Relaxed structures from a DFT study of P on Si's site at the C core of the basal 90° Shockley partial in SiC (P63mc)

They can include metastable forms and reference structures, such as a clean host or a free molecule. Learned potentials proposed many of the starting structures, and made any amorphous part.

The defect in the dipole's cell (C448PSi447, charge -1), relaxed in r2SCAN:
896
Lattice="19.5527 -20.1928 -1.5565 17.7566 20.1928 1.5522 0 0 12.3107" pbc="T T T"
C 8.885 -5.486 -0.05
Si 8.862 -2.334 -0.103
C 17.576 -17.965 -0.01
Si 19.37 -17.344 -0.004
C 19.454 -15.449 -0.006
Si 15.939 -14.793 -0.008
Si 21.245 -14.827 -0.006
C 15.969 -12.902 -0.01
C 21.283 -12.923 -0.009
Si 14.205 -12.269 -0.011
Si 19.512 -12.288 -0.01
Si 24.854 -12.318 -0.016
C 14.202 -10.396 -0.013
C 19.519 -10.395 -0.011
C 24.865 -10.403 -0.013
Si 12.426 -9.779 -0.013
Si 17.741 -9.763 -0.012
Si 23.084 -9.76 -0.012
Si 28.432 -9.769 -0.015
C 12.408 -7.905 -0.018
C 17.719 -7.87 -0.014
C 23.075 -7.847 -0.011
C 28.441 -7.837 -0.009
Si 8.883 -7.334 -0.029
Si 14.166 -7.27 -0.015
Si 19.488 -7.24 -0.013
Si 24.857 -7.203 -0.01
Si 30.233 -7.211 -0.016
C 14.124 -5.395 -0.017
C 19.436 -5.35 -0.014
C 24.829 -5.289 -0.006
C 30.258 -5.293 -0.02
Si 5.408 -4.808 -0.008
Si 10.628 -4.818 -0.033
Si 15.867 -4.74 -0.016
Si 21.201 -4.707 -0.014
Si 32.079 -4.693 -0.009
Si 26.618 -4.622 0.03
C 10.608 -2.964 -0.044
C 5.486 -2.926 0.003
C 15.768 -2.851 -0.015
C 21.087 -2.812 -0.018
C 32.159 -2.786 -0.014
Si 3.787 -2.235 0.025
Si 13.972 -2.24 -0.019
Si 19.266 -2.198 -0.016
Si 24.643 -2.118 0.008
Si 30.373 -2.11 -0.028
C 13.773 -0.357 0.003
C 19.06 -0.312 -0.016
C 36.005 -0.305 -0.001
C 26.564 -2.687 0.089
C 4.043 -0.35 0.084
Si 5.969 0.212 0.14
Si 27.171 0.537 0.368
Si 9.304 0.196 1.289
C 8.044 -3.072 1.435
Si 25.082 0.534 1.398
C 20.228 -17.981 1.54
C 22.119 -15.468 1.536
C 16.805 -15.431 1.53
Si 23.922 -14.859 1.529
Si 18.584 -14.808 1.531
C 13.326 -12.879 1.529
C 18.621 -12.911 1.529
C 23.954 -12.943 1.526
Si 16.856 -12.278 1.528
Si 22.179 -12.299 1.528
C 11.548 -10.405 1.527
C 16.858 -10.395 1.526
C 22.19 -10.396 1.528
C 27.539 -10.414 1.524
Si 9.772 -9.799 1.526
Si 15.082 -9.769 1.526
Si 20.408 -9.763 1.527
Si 25.76 -9.76 1.526
C 9.762 -7.936 1.516
C 15.06 -7.887 1.522
C 20.39 -7.862 1.526
C 25.761 -7.836 1.529
Si 11.521 -7.3 1.52
Si 16.821 -7.251 1.524
Si 22.166 -7.228 1.527
Si 27.548 -7.193 1.534
C 6.245 -5.468 1.53
C 11.495 -5.435 1.516
C 16.77 -5.367 1.523
C 22.119 -5.332 1.526
C 27.556 -5.272 1.546
Si 8.018 -4.889 1.488
Si 13.229 -4.767 1.519
Si 18.524 -4.724 1.524
Si 23.892 -4.679 1.53
Si 29.383 -4.66 1.533
C 13.15 -2.881 1.523
C 18.412 -2.831 1.523
C 23.777 -2.784 1.531
C 29.453 -2.762 1.534
Si 11.366 -2.277 1.504
Si 16.605 -2.213 1.525
Si 21.94 -2.176 1.525
Si 33.114 -2.175 1.53
C 11.129 -0.403 1.546
C 16.395 -0.328 1.539
C 21.698 -0.293 1.521
C 33.355 -0.282 1.503
Si 19.898 0.328 1.527
Si 35.158 0.335 1.528
Si 29.925 0.394 1.525
C 8.961 2.105 1.465
C 14.385 2.178 1.534
C 19.731 2.22 1.531
C 24.914 2.386 1.547
Si 10.744 2.743 1.515
Si 16.154 2.819 1.532
Si 21.474 2.865 1.533
Si 31.857 2.895 1.546
C 5.25 4.688 1.544
C 10.691 4.653 1.528
C 16.072 4.711 1.534
C 21.4 4.749 1.541
C 31.92 4.782 1.545
Si 7.06 5.295 1.516
Si 12.469 5.308 1.532
Si 17.841 5.354 1.536
Si 23.15 5.405 1.549
Si 28.428 5.461 1.549
C 7.078 7.222 1.53
C 12.445 7.221 1.537
C 17.8 7.249 1.54
C 23.121 7.283 1.547
C 28.427 7.325 1.544
Si 10.655 7.843 1.535
Si 16.014 7.867 1.539
Si 21.343 7.888 1.544
Si 26.652 7.921 1.549
C 10.657 9.765 1.541
C 16.007 9.762 1.543
C 21.328 9.764 1.544
C 26.644 9.78 1.541
Si 14.228 10.398 1.543
Si 19.558 10.396 1.544
Si 24.869 10.389 1.543
C 14.249 12.305 1.548
C 19.57 12.286 1.548
C 24.866 12.255 1.541
Si 16.038 12.927 1.549
Si 21.346 12.901 1.547
C 2.881 -2.874 1.555
Si 6.368 -2.363 1.561
Si 27.661 -2.095 1.606
C 1.336 -0.319 1.56
Si 3.151 0.296 1.577
Si 14.561 0.283 1.552
C 3.352 2.19 1.562
C 30.082 2.289 1.559
Si 5.188 2.78 1.556
Si 26.665 2.992 1.6
C 26.667 4.847 1.573
C 16.092 14.821 1.553
C 21.385 14.78 1.552
Si 17.889 15.449 1.555
C 17.998 17.344 1.563
Si 16.253 17.993 1.558
C 28.155 -0.241 1.737
C 6.72 -0.536 1.825
C 8.261 -0.537 2.605
Si 8.791 -2.36 2.944
C 8.877 -5.489 3.042
Si 10.61 -4.818 3.048
Si 24.685 -2.122 3.04
C 30.816 -0.25 3.016
C 24.416 -0.239 2.995
Si 22.56 0.359 3.04
Si 7.943 2.714 2.997
C 7.953 4.64 3.041
C 17.57 -17.964 3.069
Si 19.364 -17.342 3.074
C 19.45 -15.448 3.071
Si 15.949 -14.78 3.069
Si 21.241 -14.824 3.071
C 15.976 -12.894 3.068
C 21.281 -12.921 3.068
Si 14.207 -12.271 3.069
Si 19.51 -12.288 3.068
Si 24.855 -12.317 3.062
C 14.204 -10.398 3.066
C 19.518 -10.395 3.067
C 24.866 -10.403 3.065
Si 12.429 -9.784 3.063
Si 17.74 -9.764 3.065
Si 23.084 -9.76 3.066
Si 28.432 -9.767 3.066
C 12.412 -7.914 3.055
C 17.718 -7.872 3.063
C 23.076 -7.848 3.066
C 28.44 -7.836 3.074
Si 8.882 -7.34 3.057
Si 14.168 -7.273 3.058
Si 19.487 -7.241 3.064
Si 24.858 -7.204 3.067
Si 30.233 -7.211 3.076
C 14.127 -5.397 3.054
C 19.434 -5.352 3.063
C 24.832 -5.293 3.066
C 30.26 -5.293 3.085
Si 5.403 -4.82 3.08
Si 15.868 -4.741 3.06
Si 21.199 -4.709 3.064
Si 32.085 -4.7 3.076
Si 26.621 -4.625 3.074
C 5.48 -2.947 3.102
C 10.567 -2.928 3.053
C 15.766 -2.849 3.062
C 21.082 -2.817 3.062
C 32.178 -2.805 3.081
C 26.573 -2.691 3.077
Si 3.777 -2.249 3.098
Si 13.969 -2.242 3.063
Si 19.264 -2.199 3.062
Si 30.41 -2.114 3.071
C 3.957 -0.352 3.129
C 13.703 -0.361 3.114
C 19.054 -0.315 3.058
C 35.993 -0.303 3.08
Si 11.817 0.22 3.139
Si 0.499 0.319 3.1
Si 17.253 0.312 3.064
Si 32.56 0.36 3.054
C 6.065 2.126 3.091
C 11.668 2.12 3.08
C 17.078 2.205 3.066
C 22.36 2.246 3.074
C 32.708 2.255 3.079
C 27.528 2.377 3.147
Si 2.488 2.826 3.101
Si 13.455 2.779 3.075
Si 18.83 2.843 3.067
Si 24.075 2.93 3.097
Si 34.484 2.871 3.08
Si 29.278 3 3.093
C 13.381 4.68 3.073
C 18.746 4.73 3.074
C 24.034 4.801 3.099
C 29.301 4.853 3.083
Si 9.759 5.27 3.063
Si 15.159 5.333 3.075
Si 20.504 5.374 3.078
Si 25.785 5.447 3.106
Si 31.071 5.44 3.083
C 9.759 7.202 3.074
C 15.124 7.237 3.078
C 20.465 7.262 3.081
C 25.772 7.313 3.092
Si 7.978 7.854 3.072
Si 13.333 7.856 3.078
Si 18.685 7.878 3.079
Si 23.996 7.906 3.086
Si 29.31 7.925 3.083
C 13.331 9.763 3.082
C 18.672 9.764 3.082
C 23.984 9.771 3.082
Si 11.552 10.412 3.081
Si 16.898 10.398 3.082
Si 22.21 10.39 3.083
C 11.566 12.338 3.085
C 16.916 12.295 3.086
C 22.212 12.266 3.085
Si 13.364 12.947 3.085
Si 18.698 12.918 3.088
Si 23.985 12.867 3.081
C 13.408 14.848 3.087
C 18.749 14.806 3.093
Si 20.536 15.428 3.094
Si 15.219 15.465 3.091
C 15.323 17.363 3.093
Si 18.907 17.978 3.104
Si 5.756 0.232 3.188
Si 27.876 0.564 3.442
Si 8.321 0.202 4.365
C 8.052 -3.01 4.536
Si 29.968 0.54 4.473
C 8.794 2.077 4.533
C 20.224 -17.978 4.613
Si 22.034 -17.36 4.619
C 22.116 -15.463 4.61
C 16.803 -15.433 4.609
Si 23.918 -14.852 4.605
Si 18.583 -14.81 4.611
C 13.323 -12.887 4.608
C 18.621 -12.912 4.608
C 23.952 -12.939 4.602
Si 16.856 -12.278 4.608
Si 22.178 -12.298 4.606
C 11.551 -10.406 4.603
C 16.858 -10.395 4.606
C 22.19 -10.396 4.605
C 27.539 -10.416 4.602
Si 9.773 -9.805 4.603
Si 15.082 -9.769 4.603
Si 20.408 -9.761 4.605
Si 25.76 -9.76 4.604
C 9.766 -7.946 4.593
C 15.059 -7.885 4.6
C 20.392 -7.86 4.603
C 25.76 -7.834 4.607
Si 11.525 -7.313 4.59
Si 16.821 -7.252 4.601
Si 22.169 -7.225 4.604
Si 27.543 -7.184 4.613
C 6.253 -5.465 4.611
C 11.503 -5.451 4.582
C 16.77 -5.368 4.599
C 22.126 -5.327 4.603
C 27.533 -5.248 4.625
Si 8.018 -4.867 4.575
Si 13.243 -4.79 4.596
Si 18.524 -4.725 4.601
Si 23.904 -4.672 4.603
Si 29.337 -4.609 4.61
C 2.879 -2.868 4.636
C 13.178 -2.91 4.599
C 18.414 -2.833 4.601
C 23.812 -2.769 4.594
C 29.335 -2.634 4.606
Si 11.406 -2.359 4.617
Si 6.368 -2.3 4.636
Si 16.612 -2.214 4.599
Si 21.953 -2.174 4.594
Si 33.123 -2.176 4.612
C 1.346 -0.319 4.65
C 16.419 -0.328 4.602
C 21.703 -0.294 4.569
C 33.354 -0.283 4.609
Si 14.606 0.289 4.605
Si 19.904 0.328 4.585
Si 35.153 0.337 4.62
Si 25.122 0.385 4.595
C 3.362 2.187 4.647
C 14.41 2.183 4.604
C 19.729 2.22 4.604
C 24.961 2.284 4.629
C 30.141 2.391 4.622
Si 10.684 2.675 4.593
Si 5.202 2.777 4.644
Si 16.17 2.825 4.605
Si 21.469 2.866 4.609
Si 31.891 2.938 4.619
C 10.658 4.614 4.608
C 5.255 4.685 4.627
C 16.079 4.715 4.611
C 21.399 4.751 4.617
C 26.665 4.834 4.649
C 31.94 4.81 4.62
Si 7.064 5.288 4.599
Si 12.454 5.291 4.608
Si 17.845 5.357 4.613
Si 23.144 5.418 4.625
Si 28.428 5.45 4.632
C 7.08 7.218 4.61
C 12.437 7.212 4.614
C 17.802 7.251 4.618
C 23.117 7.291 4.624
C 28.427 7.318 4.624
Si 10.652 7.847 4.614
Si 16.016 7.869 4.616
Si 21.342 7.891 4.621
Si 26.653 7.918 4.627
C 10.657 9.767 4.619
C 16.007 9.764 4.62
C 21.327 9.766 4.622
C 26.644 9.777 4.619
Si 14.229 10.401 4.62
Si 19.557 10.396 4.622
Si 24.868 10.386 4.621
C 14.249 12.308 4.624
C 19.568 12.284 4.626
C 24.865 12.253 4.619
Si 16.038 12.928 4.625
Si 21.344 12.897 4.626
C 16.091 14.822 4.629
C 21.381 14.775 4.632
Si 17.888 15.45 4.632
C 17.996 17.347 4.64
Si 16.248 17.993 4.635
Si 27.381 -2.067 4.672
C 6.568 -0.405 4.742
Si 3.169 0.295 4.681
Si 26.671 2.974 4.674
C 11.022 -0.532 4.832
C 26.896 -0.235 4.797
C 9.484 -0.551 5.579
Si 8.968 -2.385 6.005
C 17.575 -17.965 6.146
C 19.453 -15.449 6.15
Si 15.939 -14.793 6.147
C 15.969 -12.903 6.146
C 21.282 -12.922 6.146
Si 14.206 -12.271 6.145
Si 19.512 -12.288 6.146
Si 24.853 -12.317 6.141
C 14.204 -10.397 6.143
C 19.519 -10.395 6.144
C 24.865 -10.403 6.143
Si 12.428 -9.784 6.142
Si 17.741 -9.763 6.143
Si 23.084 -9.759 6.144
Si 28.432 -9.768 6.141
C 12.41 -7.911 6.137
C 17.719 -7.87 6.141
C 23.075 -7.847 6.144
C 28.441 -7.837 6.147
Si 8.883 -7.349 6.129
Si 14.168 -7.276 6.14
Si 19.488 -7.241 6.142
Si 24.857 -7.203 6.146
Si 30.233 -7.211 6.139
C 8.889 -5.503 6.107
C 14.129 -5.4 6.139
C 19.437 -5.351 6.14
C 24.829 -5.289 6.15
C 30.258 -5.293 6.136
Si 10.642 -4.88 6.14
Si 5.404 -4.812 6.148
Si 15.873 -4.744 6.139
Si 21.202 -4.708 6.141
Si 32.079 -4.693 6.146
C 10.655 -3.048 6.148
C 15.779 -2.854 6.14
C 21.091 -2.812 6.136
C 32.159 -2.786 6.142
Si 13.993 -2.25 6.138
Si 19.272 -2.198 6.136
Si 30.373 -2.11 6.128
C 13.808 -0.36 6.147
C 19.076 -0.312 6.134
C 24.237 -0.263 6.098
C 30.638 -0.217 6.08
Si 17.269 0.313 6.136
Si 22.495 0.349 6.121
Si 32.493 0.371 6.127
C 11.706 2.121 6.128
C 17.085 2.206 6.143
C 22.351 2.245 6.145
Si 7.956 2.714 6.114
Si 13.48 2.798 6.133
Si 18.837 2.843 6.146
C 7.96 4.639 6.138
C 13.389 4.689 6.146
Si 9.762 5.27 6.146
Si 15.166 5.339 6.148
Si 19.368 -17.343 6.153
Si 21.243 -14.826 6.151
Si 26.618 -4.622 6.185
C 5.479 -2.929 6.158
C 26.564 -2.687 6.245
Si 3.78 -2.239 6.181
Si 24.644 -2.118 6.163
C 4.034 -0.347 6.243
C 35.998 -0.305 6.153
Si 12.015 0.235 6.192
Si 0.486 0.322 6.172
C 6.096 2.139 6.204
C 32.696 2.257 6.158
C 27.516 2.354 6.226
Si 24.069 2.934 6.151
Si 29.269 2.948 6.176
Si 34.48 2.868 6.162
C 18.749 4.73 6.152
C 24.031 4.803 6.157
C 29.294 4.821 6.169
Si 20.506 5.374 6.156
Si 25.785 5.444 6.18
Si 31.064 5.428 6.161
C 9.761 7.201 6.153
C 15.127 7.24 6.154
C 20.466 7.262 6.16
C 25.771 7.311 6.168
Si 7.978 7.854 6.151
Si 13.335 7.855 6.153
Si 18.686 7.879 6.158
Si 23.995 7.904 6.164
Si 29.312 7.925 6.16
C 13.333 9.761 6.158
C 18.672 9.764 6.161
C 23.984 9.769 6.161
Si 11.554 10.408 6.159
Si 16.898 10.398 6.16
Si 22.211 10.391 6.161
C 11.572 12.327 6.164
C 16.916 12.296 6.164
C 22.215 12.268 6.163
Si 13.367 12.944 6.165
Si 18.698 12.918 6.165
Si 23.99 12.866 6.16
C 13.414 14.844 6.17
C 18.747 14.807 6.17
Si 20.534 15.429 6.172
Si 15.221 15.464 6.17
C 15.328 17.362 6.173
Si 18.905 17.979 6.184
Si 5.919 0.239 6.317
Si 27.171 0.537 6.524
Si 9.422 0.202 7.422
C 8.065 -3.029 7.544
Si 8.026 -4.873 7.628
Si 25.081 0.534 7.555
C 8.982 2.089 7.594
C 20.227 -17.981 7.695
C 22.118 -15.468 7.692
C 16.805 -15.431 7.686
Si 23.921 -14.858 7.688
Si 18.584 -14.809 7.687
C 13.326 -12.879 7.684
C 18.622 -12.912 7.685
C 23.953 -12.943 7.682
Si 16.856 -12.279 7.683
Si 22.179 -12.299 7.685
C 11.549 -10.406 7.684
C 16.858 -10.395 7.682
C 22.19 -10.397 7.683
C 27.54 -10.416 7.68
Si 9.772 -9.802 7.683
Si 15.083 -9.771 7.682
Si 20.408 -9.763 7.683
Si 25.76 -9.761 7.682
C 9.764 -7.94 7.674
C 15.061 -7.888 7.679
C 20.39 -7.862 7.682
C 25.761 -7.837 7.684
Si 11.527 -7.317 7.684
Si 16.822 -7.253 7.68
Si 22.167 -7.228 7.683
Si 27.548 -7.194 7.69
C 6.252 -5.459 7.682
C 11.509 -5.458 7.686
C 16.773 -5.367 7.679
C 22.119 -5.333 7.682
C 27.556 -5.272 7.701
Si 13.242 -4.784 7.679
Si 18.528 -4.725 7.679
Si 23.892 -4.679 7.686
Si 29.383 -4.66 7.689
C 2.872 -2.875 7.705
C 13.177 -2.893 7.681
C 18.42 -2.833 7.677
C 23.778 -2.784 7.687
C 29.453 -2.762 7.689
Si 6.368 -2.356 7.701
Si 11.406 -2.318 7.681
Si 16.621 -2.214 7.677
Si 21.941 -2.176 7.681
Si 33.113 -2.175 7.686
C 1.32 -0.318 7.709
C 16.436 -0.327 7.677
C 21.7 -0.294 7.677
C 33.354 -0.282 7.659
Si 3.126 0.302 7.728
Si 14.639 0.3 7.669
Si 19.902 0.328 7.683
Si 35.156 0.335 7.684
Si 29.925 0.394 7.681
C 3.345 2.195 7.714
C 14.413 2.187 7.674
C 19.732 2.221 7.686
C 30.083 2.288 7.714
C 24.914 2.386 7.703
Si 10.768 2.739 7.656
Si 5.179 2.796 7.714
Si 16.175 2.828 7.681
Si 21.475 2.865 7.688
Si 31.857 2.895 7.701
C 10.7 4.643 7.687
C 5.246 4.698 7.699
C 16.079 4.717 7.688
C 21.401 4.749 7.696
C 26.667 4.847 7.729
C 31.921 4.781 7.7
Si 7.058 5.295 7.677
Si 12.475 5.309 7.687
Si 17.846 5.358 7.691
Si 23.151 5.404 7.705
Si 28.428 5.461 7.704
C 7.078 7.222 7.688
C 12.446 7.221 7.693
C 17.802 7.252 7.696
C 23.121 7.282 7.703
C 28.428 7.325 7.699
Si 10.655 7.844 7.693
Si 16.015 7.868 7.695
Si 21.344 7.888 7.699
Si 26.652 7.918 7.705
C 10.658 9.765 7.698
C 16.007 9.763 7.699
C 21.329 9.764 7.7
C 26.644 9.777 7.698
Si 14.228 10.398 7.699
Si 19.558 10.396 7.7
Si 24.868 10.385 7.699
C 24.865 12.25 7.698
C 14.249 12.305 7.703
C 19.569 12.285 7.703
Si 16.038 12.927 7.704
Si 21.346 12.899 7.703
C 16.09 14.821 7.708
C 21.384 14.778 7.707
Si 17.887 15.448 7.71
C 17.993 17.343 7.717
Si 16.249 17.993 7.712
Si 27.661 -2.095 7.762
C 11.232 -0.398 7.76
Si 26.665 2.992 7.756
C 6.747 -0.523 7.93
C 28.155 -0.241 7.892
C 8.292 -0.534 8.679
Si 8.802 -2.351 9.093
C 17.571 -17.965 9.226
Si 19.366 -17.343 9.231
C 19.451 -15.449 9.227
Si 15.949 -14.78 9.225
Si 21.242 -14.826 9.228
C 15.976 -12.895 9.224
C 21.281 -12.922 9.224
Si 14.208 -12.272 9.225
Si 19.511 -12.288 9.224
Si 24.856 -12.32 9.218
C 14.205 -10.399 9.222
C 19.519 -10.396 9.222
C 24.867 -10.405 9.221
Si 12.43 -9.785 9.222
Si 17.74 -9.764 9.222
Si 23.085 -9.761 9.222
Si 28.432 -9.769 9.221
C 12.415 -7.917 9.219
C 17.718 -7.872 9.22
C 23.076 -7.848 9.222
C 28.441 -7.837 9.23
Si 8.88 -7.331 9.209
Si 14.17 -7.275 9.217
Si 19.487 -7.241 9.22
Si 24.858 -7.204 9.223
Si 30.233 -7.211 9.232
C 8.875 -5.476 9.188
C 14.133 -5.4 9.214
C 19.435 -5.352 9.22
C 24.832 -5.293 9.222
C 30.26 -5.293 9.24
Si 5.403 -4.816 9.23
Si 10.613 -4.817 9.206
Si 15.872 -4.74 9.217
Si 21.199 -4.709 9.22
Si 32.085 -4.7 9.232
Si 26.621 -4.625 9.23
C 5.476 -2.945 9.236
C 10.567 -2.933 9.193
C 15.778 -2.845 9.215
C 21.083 -2.817 9.219
C 32.178 -2.805 9.237
C 26.572 -2.691 9.232
Si 3.772 -2.247 9.241
Si 13.988 -2.242 9.22
Si 19.266 -2.199 9.219
Si 24.684 -2.122 9.196
Si 30.41 -2.114 9.227
C 13.78 -0.325 9.194
C 19.056 -0.315 9.216
C 30.817 -0.25 9.172
C 35.991 -0.303 9.236
C 24.415 -0.239 9.152
Si 17.259 0.313 9.222
Si 22.559 0.359 9.197
Si 32.56 0.36 9.21
C 6.062 2.131 9.229
C 11.723 2.062 9.214
C 17.08 2.206 9.223
C 22.359 2.246 9.23
C 32.708 2.255 9.235
Si 7.947 2.688 9.156
Si 13.494 2.782 9.223
Si 18.833 2.844 9.224
Si 34.484 2.871 9.236
Si 29.278 3 9.249
C 7.957 4.624 9.192
C 13.386 4.674 9.225
C 18.747 4.731 9.23
C 29.301 4.853 9.239
Si 9.761 5.258 9.221
Si 15.165 5.334 9.23
Si 20.505 5.374 9.234
Si 31.071 5.439 9.239
C 9.759 7.195 9.229
C 15.125 7.236 9.233
C 20.466 7.262 9.237
C 25.772 7.312 9.248
Si 7.979 7.851 9.229
Si 13.334 7.853 9.235
Si 18.686 7.879 9.235
Si 23.996 7.906 9.242
Si 29.311 7.924 9.239
C 13.332 9.762 9.238
C 18.672 9.764 9.238
C 23.984 9.77 9.239
Si 11.552 10.412 9.237
Si 16.898 10.397 9.238
Si 22.211 10.392 9.239
C 11.567 12.338 9.241
C 16.916 12.295 9.242
C 22.215 12.269 9.241
Si 13.364 12.947 9.241
Si 18.697 12.917 9.243
Si 23.989 12.87 9.236
C 13.408 14.848 9.243
C 18.747 14.805 9.247
Si 20.533 15.426 9.248
Si 15.218 15.465 9.246
C 15.321 17.363 9.249
C 3.935 -0.351 9.256
Si 5.73 0.241 9.292
P 11.97 0.211 9.268
Si 0.496 0.319 9.256
C 27.528 2.377 9.302
Si 2.487 2.825 9.258
Si 24.074 2.93 9.253
C 24.034 4.801 9.254
Si 25.785 5.447 9.262
Si 18.9 17.978 9.256
Si 27.876 0.564 9.597
Si 8.307 0.166 10.572
Si 29.968 0.54 10.629
C 9.764 -7.937 10.746
Si 11.523 -7.301 10.749
C 11.501 -5.437 10.74
Si 8.013 -4.848 10.725
Si 13.241 -4.775 10.749
C 8.037 -2.998 10.672
C 13.171 -2.903 10.744
C 23.811 -2.768 10.75
Si 11.396 -2.27 10.729
C 11.322 -0.441 10.68
C 21.699 -0.294 10.727
Si 19.898 0.327 10.746
C 8.802 2.05 10.686
Si 10.68 2.623 10.75
C 10.664 4.586 10.75
C 20.228 -17.98 10.769
C 22.118 -15.468 10.766
C 16.803 -15.433 10.765
Si 23.922 -14.859 10.76
Si 18.584 -14.81 10.767
C 13.322 -12.886 10.763
C 18.621 -12.912 10.764
C 23.953 -12.944 10.757
Si 16.856 -12.278 10.764
Si 22.179 -12.3 10.761
C 11.549 -10.405 10.76
C 16.858 -10.394 10.761
C 22.19 -10.397 10.761
C 27.539 -10.418 10.756
Si 9.773 -9.799 10.758
Si 15.082 -9.768 10.76
Si 20.409 -9.762 10.76
Si 25.761 -9.761 10.76
C 15.06 -7.885 10.758
C 20.392 -7.86 10.759
C 25.76 -7.835 10.763
Si 16.821 -7.251 10.758
Si 22.169 -7.225 10.76
Si 27.543 -7.185 10.768
C 6.251 -5.46 10.762
C 16.77 -5.366 10.757
C 22.125 -5.327 10.759
C 27.533 -5.248 10.78
Si 18.524 -4.725 10.758
Si 23.903 -4.672 10.759
Si 29.337 -4.609 10.765
C 2.884 -2.867 10.788
C 18.413 -2.832 10.757
C 29.335 -2.634 10.761
Si 6.354 -2.286 10.77
Si 16.611 -2.214 10.76
Si 21.952 -2.174 10.751
Si 33.124 -2.176 10.768
Si 27.381 -2.067 10.828
C 6.488 -0.403 10.803
C 1.349 -0.319 10.802
C 16.412 -0.329 10.757
C 33.355 -0.283 10.766
Si 3.179 0.289 10.833
Si 14.601 0.29 10.775
Si 35.155 0.336 10.778
Si 25.122 0.385 10.751
C 3.366 2.183 10.799
C 14.409 2.182 10.765
C 19.726 2.22 10.762
C 24.961 2.284 10.784
C 30.141 2.391 10.778
Si 5.209 2.764 10.799
Si 16.17 2.823 10.765
Si 21.467 2.865 10.766
Si 31.891 2.938 10.775
Si 26.671 2.974 10.83
C 5.257 4.678 10.781
C 16.078 4.713 10.767
C 21.398 4.751 10.773
C 26.665 4.834 10.804
C 31.94 4.81 10.776
Si 7.067 5.277 10.754
Si 12.453 5.279 10.764
Si 17.845 5.356 10.77
Si 23.144 5.417 10.781
Si 28.427 5.451 10.787
C 7.081 7.212 10.763
C 12.437 7.205 10.769
C 17.802 7.251 10.773
C 23.117 7.291 10.78
C 28.427 7.319 10.78
Si 10.653 7.842 10.768
Si 16.015 7.868 10.773
Si 21.341 7.891 10.777
Si 26.653 7.919 10.784
C 10.657 9.764 10.774
C 16.007 9.763 10.776
C 21.327 9.767 10.778
C 26.644 9.777 10.775
Si 14.229 10.4 10.776
Si 19.557 10.397 10.778
Si 24.869 10.389 10.777
C 14.249 12.308 10.779
C 19.568 12.285 10.781
C 24.866 12.256 10.774
Si 16.038 12.928 10.781
Si 21.344 12.899 10.781
C 16.091 14.822 10.785
C 21.381 14.776 10.784
Si 17.888 15.45 10.788
C 17.995 17.347 10.795
Si 16.247 17.993 10.791
C 26.896 -0.235 10.952
C 8.847 -0.563 12.084
C 30.639 -0.217 12.236
C 24.237 -0.263 12.254
Si 11.929 0.228 12.273
Si 0.497 0.319 12.33
Si 17.244 0.311 12.305
Si 22.494 0.35 12.277
Si 32.494 0.371 12.283
C 11.684 2.123 12.287
C 17.075 2.204 12.305
C 22.35 2.245 12.3
C 32.696 2.257 12.313
Si 7.96 2.692 12.274
Si 2.487 2.826 12.331
Si 13.459 2.785 12.296
Si 18.83 2.84 12.305
Si 24.069 2.934 12.306
Si 29.269 2.949 12.331
Si 34.48 2.868 12.317
C 7.962 4.63 12.29
C 13.385 4.682 12.303
C 18.746 4.728 12.309
C 24.031 4.803 12.312
C 29.294 4.821 12.325
Si 9.763 5.258 12.294
Si 15.161 5.334 12.305
Si 20.504 5.373 12.312
Si 25.785 5.445 12.336
Si 31.064 5.428 12.317
C 9.762 7.196 12.303
C 15.125 7.236 12.31
C 20.465 7.261 12.315
C 25.771 7.311 12.324
Si 7.979 7.85 12.303
Si 13.334 7.852 12.307
Si 18.685 7.877 12.314
Si 23.995 7.906 12.319
Si 29.311 7.926 12.316
C 13.333 9.759 12.312
C 18.672 9.764 12.316
C 23.984 9.771 12.316
Si 11.554 10.407 12.314
Si 16.898 10.397 12.316
Si 22.211 10.392 12.317
C 11.572 12.326 12.319
C 16.916 12.295 12.319
C 22.215 12.269 12.318
Si 13.367 12.944 12.32
Si 18.698 12.918 12.32
Si 23.99 12.872 12.315
C 13.414 14.844 12.325
C 18.749 14.807 12.325
Si 20.537 15.431 12.327
Si 15.222 15.464 12.325
C 15.329 17.362 12.33
Si 18.909 17.979 12.338
C 6.106 2.124 12.356
C 27.517 2.354 12.381
